Relaxed structures from a DFT study of SiH2Br adsorbed on Si-terminated TiSi(210) (axes b < c < a)

They can include metastable forms and reference structures, such as a clean host or a free molecule. Learned potentials proposed many of the starting structures, and made any amorphous part.

A slab (BrH2Si33Ti32), relaxed in rev-vdW-DF2 with the first 36 atoms held:
68
Lattice="10.9641 0 0 -4.5495 8.8918 0 0 0 25" pbc="T T F"
Si -0.157 1.901 6
Si 4.657 3.206 6
Si -2.432 6.347 6
Si 2.382 7.652 6
Ti 2.087 3.151 6.142
Ti 6.984 4.295 6.142
Ti -0.188 7.597 6.142
Ti 4.709 8.741 6.142
Ti 1.447 0.019 6.636
Ti 6.344 1.162 6.636
Ti -0.828 4.465 6.636
Ti 4.069 5.608 6.636
Si 3.774 1.107 6.778
Si 8.588 2.413 6.778
Si 1.499 5.553 6.778
Si 6.313 6.859 6.778
Si 8.401 0.67 8.426
Si 2.251 1.975 8.426
Si 6.126 5.116 8.426
Si -0.024 6.421 8.426
Ti -0.319 1.92 8.568
Ti 4.578 3.064 8.568
Ti -2.594 6.366 8.568
Ti 2.303 7.51 8.568
Ti 7.73 3.234 9.062
Ti 1.663 4.377 9.062
Ti 5.455 7.68 9.062
Ti -0.612 8.823 9.062
Si 6.182 1.181 9.204
Si -0.907 4.322 9.204
Si 3.907 5.627 9.204
Si -3.182 8.768 9.204
Si -0.155 0.744 10.852
Si 3.72 3.885 10.852
Si -2.43 5.19 10.852
Si 1.445 8.331 10.852
Ti 8.236 0.69 11.03
Ti 2.189 1.817 11.011
Ti 5.959 5.135 11.031
Ti -0.114 6.281 11.045
Ti 5.329 1.993 11.506
Ti -0.75 3.149 11.484
Ti 3.045 6.453 11.509
Ti -3.007 7.59 11.513
Si 7.624 3.13 11.621
Si 1.513 4.378 11.631
Si 5.352 7.574 11.617
Si -0.751 8.809 11.706
Ti -0.204 0.588 13.35
Si 1.266 2.665 13.32
Ti 3.585 3.888 13.335
Ti -2.46 5.046 13.35
Ti 1.349 8.338 13.368
Si 6.194 3.901 13.513
Si 3.923 8.362 13.514
Si -0.934 7.143 13.557
Ti 7.873 1.888 13.759
Ti 5.602 6.334 13.759
Ti 0.718 5.185 13.911
Ti 2.917 0.861 13.999
Si 5.289 1.809 14.167
Si -0.923 3.125 14.164
Si 2.996 6.29 14.167
Si -3.192 7.565 14.178
Si 2.603 3.929 15.622
H 1.097 4.456 15.732
Br 2.184 1.6 16.473
H 3.095 4.423 16.95

A slab (BrH2Si33Ti32), relaxed in rev-vdW-DF2 with the first 36 atoms held:
68
Lattice="10.9641 0 0 -4.5495 8.8918 0 0 0 25" pbc="T T F"
Si -0.157 1.901 6
Si 4.657 3.206 6
Si -2.432 6.347 6
Si 2.382 7.652 6
Ti 2.087 3.151 6.142
Ti 6.984 4.295 6.142
Ti -0.188 7.597 6.142
Ti 4.709 8.741 6.142
Ti 1.447 0.019 6.636
Ti 6.344 1.162 6.636
Ti -0.828 4.465 6.636
Ti 4.069 5.608 6.636
Si 3.774 1.107 6.778
Si 8.588 2.413 6.778
Si 1.499 5.553 6.778
Si 6.313 6.859 6.778
Si 8.401 0.67 8.426
Si 2.251 1.975 8.426
Si 6.126 5.116 8.426
Si -0.024 6.421 8.426
Ti -0.319 1.92 8.568
Ti 4.578 3.064 8.568
Ti -2.594 6.366 8.568
Ti 2.303 7.51 8.568
Ti 7.73 3.234 9.062
Ti 1.663 4.377 9.062
Ti 5.455 7.68 9.062
Ti -0.612 8.823 9.062
Si 6.182 1.181 9.204
Si -0.907 4.322 9.204
Si 3.907 5.627 9.204
Si -3.182 8.768 9.204
Si -0.155 0.744 10.852
Si 3.72 3.885 10.852
Si -2.43 5.19 10.852
Si 1.445 8.331 10.852
Ti 8.232 0.689 11.046
Ti 2.173 1.827 11.037
Ti 5.959 5.152 11.03
Ti -0.104 6.269 11.039
Ti 5.317 1.989 11.493
Ti -0.743 3.136 11.501
Ti 3.051 6.448 11.512
Ti -3.023 7.595 11.495
Si 7.631 3.13 11.617
Si 1.517 4.351 11.628
Si -0.757 8.792 11.626
Si 5.352 7.581 11.661
Ti -0.233 0.665 13.353
Ti 3.574 3.916 13.357
Si 6.13 3.888 13.384
Ti -2.543 5.093 13.364
Ti 1.322 8.368 13.355
Si 1.295 2.735 13.528
Si -0.968 7.183 13.525
Si 3.906 8.365 13.539
Ti 2.951 0.854 13.765
Ti 7.868 1.915 13.786
Ti 0.665 5.283 13.779
Ti 5.66 6.334 13.882
Si -3.196 7.735 14.142
Si 5.245 1.845 14.188
Si -0.951 3.219 14.186
Si 2.959 6.29 14.188
Si 7.224 5.077 15.706
H 5.829 5.853 15.758
H 6.806 3.847 16.456
Br -2.533 6.18 17.307

A slab (BrH2Si33Ti32), relaxed in rev-vdW-DF2 with the first 36 atoms held:
68
Lattice="10.9641 0 0 -4.5495 8.8918 0 0 0 25" pbc="T T F"
Si -0.157 1.901 6
Si 4.657 3.206 6
Si -2.432 6.347 6
Si 2.382 7.652 6
Ti 2.087 3.151 6.142
Ti 6.984 4.295 6.142
Ti -0.188 7.597 6.142
Ti 4.709 8.741 6.142
Ti 1.447 0.019 6.636
Ti 6.344 1.162 6.636
Ti -0.828 4.465 6.636
Ti 4.069 5.608 6.636
Si 3.774 1.107 6.778
Si 8.588 2.413 6.778
Si 1.499 5.553 6.778
Si 6.313 6.859 6.778
Si 8.401 0.67 8.426
Si 2.251 1.975 8.426
Si 6.126 5.116 8.426
Si -0.024 6.421 8.426
Ti -0.319 1.92 8.568
Ti 4.578 3.064 8.568
Ti -2.594 6.366 8.568
Ti 2.303 7.51 8.568
Ti 7.73 3.234 9.062
Ti 1.663 4.377 9.062
Ti 5.455 7.68 9.062
Ti -0.612 8.823 9.062
Si 6.182 1.181 9.204
Si -0.907 4.322 9.204
Si 3.907 5.627 9.204
Si -3.182 8.768 9.204
Si -0.155 0.744 10.852
Si 3.72 3.885 10.852
Si -2.43 5.19 10.852
Si 1.445 8.331 10.852
Ti 8.233 0.685 11.037
Ti 2.166 1.827 11.045
Ti 5.963 5.132 11.028
Ti -0.09 6.265 11.025
Ti 5.323 2.017 11.49
Ti -0.729 3.141 11.514
Ti 3.05 6.442 11.516
Ti -3.023 7.595 11.478
Si 7.636 3.125 11.619
Si 5.351 7.574 11.625
Si 1.526 4.353 11.677
Si -0.756 8.826 11.654
Ti 1.332 8.32 13.33
Ti -0.182 0.601 13.355
Ti 3.626 3.877 13.359
Ti -2.471 5.042 13.351
Si -0.996 7.127 13.352
Si 6.201 3.898 13.508
Si 3.931 8.348 13.534
Si 1.344 2.692 13.552
Ti 7.896 1.893 13.765
Ti 5.61 6.323 13.758
Ti 0.676 5.315 13.915
Ti 2.985 0.751 13.973
Si -3.208 7.555 14.135
Si 5.295 1.819 14.156
Si -0.903 3.151 14.198
Si 3.042 6.233 14.186
Si 0.888 7.465 15.645
H 0.285 5.992 15.763
Br -1.116 8.757 16.522
H 1.626 7.498 16.951
